Relaxed crystal structures

ScMo6As2Se6 (R-3), relaxed in r2SCAN:
{"group": "R-3", "cell": {"a": 9.406, "c": 11.719}, "sites": [["Sc", "3a", 0, 0, 0], ["Mo", "18f", 0.8301, 0.8488, 0.4019], ["Se", "18f", 0.9543, 0.6568, 0.4198], ["As", "6c", 0, 0, 0.2295]]}
